Relaxed structures: Fm-3m NaBr(110) on I-42d AgGaSe2(101)

3 cells of NaBr(110) on 2 of AgGaSe2(101), with [001] along [010]; the film is strained by +1.6% and −0.1% in the plane and −0.2% along its normal. The learned potential PET-MAD placed the film on the substrate, for up to three pairs of terminations. DFT then relaxed up to 6 Å on each side of the interface, with the rest of the substrate held and the rest of the film rigid, and the same atoms of each slab alone.

The interface (20 Ag, 27 Br, 20 Ga, 27 Na and 40 Se atoms), relaxed in r2SCAN+rVV10:
134
Lattice="5.9815 0 0 0 12.4817 0 0 0 57.6" pbc="T T F"
Se 4.583 3.966 6.919
Se 1.592 10.207 6.919
Se 1.618 1.597 7.739
Se 4.609 7.838 7.739
Ga 5.629 5.726 8.008
Ga 2.638 11.967 8.008
Ga 2.992 3.384 8.594
Ga 0.001 9.625 8.594
Se 1.634 5.357 9.223
Se 4.625 11.598 9.223
Ag 0.161 1.218 9.895
Ag 3.152 7.459 9.895
Se 4.273 2.935 10.613
Se 1.282 9.176 10.613
Ag 0 4.845 11.234
Ag 2.991 11.086 11.234
Se 1.495 0.619 12.089
Se 4.486 6.859 12.089
Ga 2.991 2.449 12.584
Ga 0 8.69 12.584
Se 1.679 4.367 13.24
Se 4.67 10.608 13.24
Ga 0 0.045 13.896
Ga 2.991 6.286 13.896
Se 4.486 1.875 14.391
Se 1.495 8.116 14.391
Ag 0 3.882 15.209
Ag 2.991 10.123 15.209
Se 4.302 5.801 15.865
Se 1.311 12.041 15.865
Ag 2.991 1.478 16.521
Ag 0 7.719 16.521
Se 1.495 3.485 17.339
Se 4.486 9.726 17.339
Ga 2.991 5.315 17.834
Ga 0 11.556 17.834
Se 4.67 0.993 18.49
Se 1.679 7.234 18.49
Ga 0 2.912 19.146
Ga 2.991 9.152 19.146
Se 4.486 4.742 19.641
Se 1.495 10.983 19.641
Ag 2.991 0.508 20.459
Ag 0 6.749 20.459
Se 1.311 2.426 21.115
Se 4.302 8.667 21.115
Ag 2.991 4.345 21.771
Ag 0 10.586 21.771
Se 4.486 0.111 22.589
Se 1.495 6.352 22.589
Ga 0 1.941 23.083
Ga 2.991 8.182 23.083
Se 4.67 3.86 23.74
Se 1.679 10.1 23.74
Ga 0 5.778 24.396
Ga 2.991 12.019 24.396
Se 1.495 1.368 24.891
Se 4.486 7.609 24.891
Ag 2.991 3.374 25.708
Ag 0 9.615 25.708
Se 1.311 5.293 26.365
Se 4.302 11.534 26.365
Ag 0.055 0.921 27.044
Ag 2.979 7.197 27.023
Se 4.469 2.925 27.839
Se 1.578 9.262 27.812
Ga 5.936 4.785 28.286
Ga 3.05 11.07 28.388
Se 4.822 6.834 28.87
Se 1.602 0.42 29.1
Ga 2.94 2.359 29.632
Ga 0.207 8.714 29.702
Se 1.518 4.286 30.039
Se 4.694 10.615 30.138
Ag 2.823 6.573 30.356
Ag 5.741 0.495 31.078
Ag 5.776 3.363 31.615
Se 1.146 7.918 31.729
Ag 3.401 9.077 31.687
Se 3.671 2.003 31.835
Na 2.641 4.498 33.887
Br 5.92 0.221 34
Br 5.624 4.69 34.048
Na 2.855 0.302 34.067
Br 4.737 8.875 34.168
Na 1.742 8.842 34.385
Br 2.63 2.494 36.02
Na 5.628 2.486 35.959
Br 2.294 6.61 36.096
Na 5.252 6.679 36.091
Na 5.341 10.877 36.177
Br 2.37 10.885 36.261
Na 2.448 0.492 38.215
Br 5.44 0.48 38.191
Na 2.44 4.566 38.161
Br 5.43 4.576 38.173
Na 2.442 8.723 38.209
Br 5.425 8.746 38.193
Br 2.444 2.519 40.271
Na 5.434 2.519 40.271
Br 2.444 6.679 40.271
Na 5.434 6.679 40.271
Br 2.444 10.84 40.271
Na 5.434 10.84 40.271
Na 2.444 0.438 42.349
Br 5.434 0.438 42.349
Na 2.444 4.599 42.349
Br 5.434 4.599 42.349
Na 2.444 8.759 42.349
Br 5.434 8.759 42.349
Br 2.444 2.519 44.427
Na 5.434 2.519 44.427
Br 2.444 6.679 44.427
Na 5.434 6.679 44.427
Br 2.444 10.84 44.427
Na 5.434 10.84 44.427
Na 2.44 0.44 46.475
Br 5.435 0.437 46.522
Na 2.44 4.6 46.475
Br 5.435 4.598 46.522
Na 2.44 8.761 46.475
Br 5.435 8.758 46.522
Br 2.446 2.521 48.554
Br 2.446 6.681 48.554
Br 2.446 10.842 48.554
Na 5.441 2.521 48.679
Na 5.441 6.682 48.679
Na 5.441 10.842 48.679
Na 2.447 0.44 50.477
Na 2.447 4.601 50.477
Na 2.447 8.761 50.477
Br 5.439 0.437 50.696
Br 5.439 4.598 50.696
Br 5.439 8.758 50.696

The strained slab of Fm-3m NaBr(110) alone (27 Br and 27 Na atoms), relaxed in r2SCAN+rVV10:
54
Lattice="5.9815 0 0 0 12.4817 0 0 0 30.24" pbc="T T F"
Br 5.438 0.437 6.774
Br 5.438 4.598 6.774
Br 5.438 8.758 6.774
Na 2.445 0.442 6.99
Na 2.445 4.603 6.99
Na 2.445 8.763 6.99
Na 5.437 2.52 8.79
Na 5.437 6.681 8.79
Na 5.437 10.841 8.79
Br 2.445 2.522 8.915
Br 2.445 6.683 8.915
Br 2.445 10.843 8.915
Br 5.436 0.439 10.949
Br 5.436 4.6 10.949
Br 5.436 8.76 10.949
Na 2.446 0.442 10.991
Na 2.446 4.602 10.991
Na 2.446 8.763 10.991
Br 2.447 2.52 13.041
Na 5.438 2.52 13.041
Br 2.447 6.681 13.041
Na 5.438 6.681 13.041
Br 2.447 10.841 13.041
Na 5.438 10.841 13.041
Na 2.447 0.44 15.119
Br 5.438 0.44 15.119
Na 2.447 4.601 15.119
Br 5.438 4.601 15.119
Na 2.447 8.761 15.119
Br 5.438 8.761 15.119
Br 2.447 2.52 17.197
Na 5.438 2.52 17.197
Br 2.447 6.681 17.197
Na 5.438 6.681 17.197
Br 2.447 10.841 17.197
Na 5.438 10.841 17.197
Na 2.444 0.442 19.245
Na 2.444 4.602 19.245
Na 2.444 8.763 19.245
Br 5.438 0.439 19.292
Br 5.438 4.599 19.292
Br 5.438 8.76 19.292
Br 2.449 2.522 21.323
Br 2.449 6.683 21.323
Br 2.449 10.843 21.323
Na 5.445 2.523 21.449
Na 5.445 6.684 21.449
Na 5.445 10.844 21.449
Na 2.451 0.442 23.247
Na 2.451 4.603 23.247
Na 2.451 8.763 23.247
Br 5.442 0.439 23.466
Br 5.442 4.6 23.466
Br 5.442 8.76 23.466

The interface (20 Ag, 27 Br, 20 Ga, 27 Na and 40 Se atoms), relaxed in r2SCAN+rVV10:
134
Lattice="5.9815 0 0 0 12.4817 0 0 0 57.6" pbc="T T F"
Se 3.884 0.16 6.812
Se 0.893 6.401 6.812
Ag 2.8 4.954 7.359
Ag 5.791 11.195 7.359
Ag 5.674 1.465 8.146
Ag 2.684 7.706 8.146
Se 4.622 3.883 8.639
Se 1.631 10.124 8.639
Ga 0.081 5.856 8.974
Ga 3.072 12.097 8.974
Se 1.711 1.488 9.748
Se 4.702 7.729 9.748
Ga 2.996 3.444 10.389
Ga 0.005 9.684 10.389
Se 1.492 5.259 10.873
Se 4.483 11.5 10.873
Ag 0 1.016 11.694
Ag 2.991 7.256 11.694
Se 4.302 2.934 12.35
Se 1.311 9.175 12.35
Ag 0 4.853 13.006
Ag 2.991 11.094 13.006
Se 1.495 0.619 13.824
Se 4.486 6.859 13.824
Ga 2.991 2.449 14.319
Ga 0 8.69 14.319
Se 1.679 4.367 14.975
Se 4.67 10.608 14.975
Ga 0 0.045 15.631
Ga 2.991 6.286 15.631
Se 4.486 1.875 16.126
Se 1.495 8.116 16.126
Ag 0 3.882 16.944
Ag 2.991 10.123 16.944
Se 4.302 5.801 17.6
Se 1.311 12.041 17.6
Ag 2.991 1.478 18.256
Ag 0 7.719 18.256
Se 1.495 3.485 19.074
Se 4.486 9.726 19.074
Ga 2.991 5.315 19.569
Ga 0 11.556 19.569
Se 4.67 0.993 20.225
Se 1.679 7.234 20.225
Ga 0 2.912 20.881
Ga 2.991 9.152 20.881
Se 4.486 4.742 21.376
Se 1.495 10.983 21.376
Ag 2.991 0.508 22.194
Ag 0 6.749 22.194
Se 1.311 2.426 22.85
Se 4.302 8.667 22.85
Ag 2.991 4.345 23.506
Ag 0 10.586 23.506
Se 4.486 0.111 24.324
Se 1.495 6.352 24.324
Ga 0 1.941 24.819
Ga 2.991 8.182 24.819
Se 4.67 3.86 25.475
Se 1.679 10.1 25.475
Ga 0 5.778 26.131
Ga 2.991 12.019 26.131
Se 1.495 1.368 26.626
Se 4.486 7.609 26.626
Ag 2.982 3.39 27.513
Ag 0.002 9.626 27.461
Se 1.306 5.345 28.107
Se 4.254 11.507 28.104
Ag 0.181 0.677 28.81
Ag 3.168 7.113 28.844
Se 4.745 2.876 29.405
Se 1.519 9.107 29.543
Ga 0 4.902 30.105
Ga 2.954 10.988 30.075
Ga 2.734 2.47 30.501
Se 1.696 0.394 30.934
Se 4.586 6.641 30.966
Ga 5.828 8.688 31.206
Se 1.635 4.135 31.682
Se 4.522 10.574 31.795
Br 0.797 8.524 33.507
Na 2.57 0.872 34.071
Na 3.488 9.144 34.104
Br 5.584 0.883 34.167
Na 2.579 5.138 34.258
Br 5.507 5.079 34.354
Na 5.637 2.936 36.145
Br 2.815 11.213 36.093
Br 2.639 2.934 36.198
Na 5.825 11.453 36.198
Na 5.889 7.021 36.291
Br 2.886 7.203 36.271
Br 5.793 9.249 38.192
Na 2.77 0.885 38.258
Br 5.755 0.889 38.333
Na 2.8 5.02 38.28
Na 2.796 9.241 38.303
Br 5.786 5.03 38.364
Br 2.786 2.969 40.371
Na 5.777 2.969 40.371
Br 2.786 7.13 40.371
Na 5.777 7.13 40.371
Br 2.786 11.291 40.371
Na 5.777 11.291 40.371
Na 2.786 0.889 42.45
Br 5.777 0.889 42.45
Na 2.786 5.05 42.45
Br 5.777 5.05 42.45
Na 2.786 9.21 42.45
Br 5.777 9.21 42.45
Br 2.786 2.969 44.528
Na 5.777 2.969 44.528
Br 2.786 7.13 44.528
Na 5.777 7.13 44.528
Br 2.786 11.291 44.528
Na 5.777 11.291 44.528
Na 2.783 0.891 46.575
Br 5.777 0.888 46.622
Br 5.777 5.048 46.622
Na 2.783 5.051 46.575
Na 2.783 9.212 46.575
Br 5.777 9.209 46.622
Br 2.788 2.971 48.654
Br 2.788 7.132 48.654
Br 2.788 11.292 48.654
Na 5.784 2.972 48.779
Na 5.784 7.133 48.779
Na 5.784 11.293 48.779
Na 2.79 0.891 50.577
Na 2.79 5.052 50.577
Na 2.79 9.212 50.577
Br 5.782 0.888 50.797
Br 5.782 5.049 50.797
Br 5.782 9.209 50.797
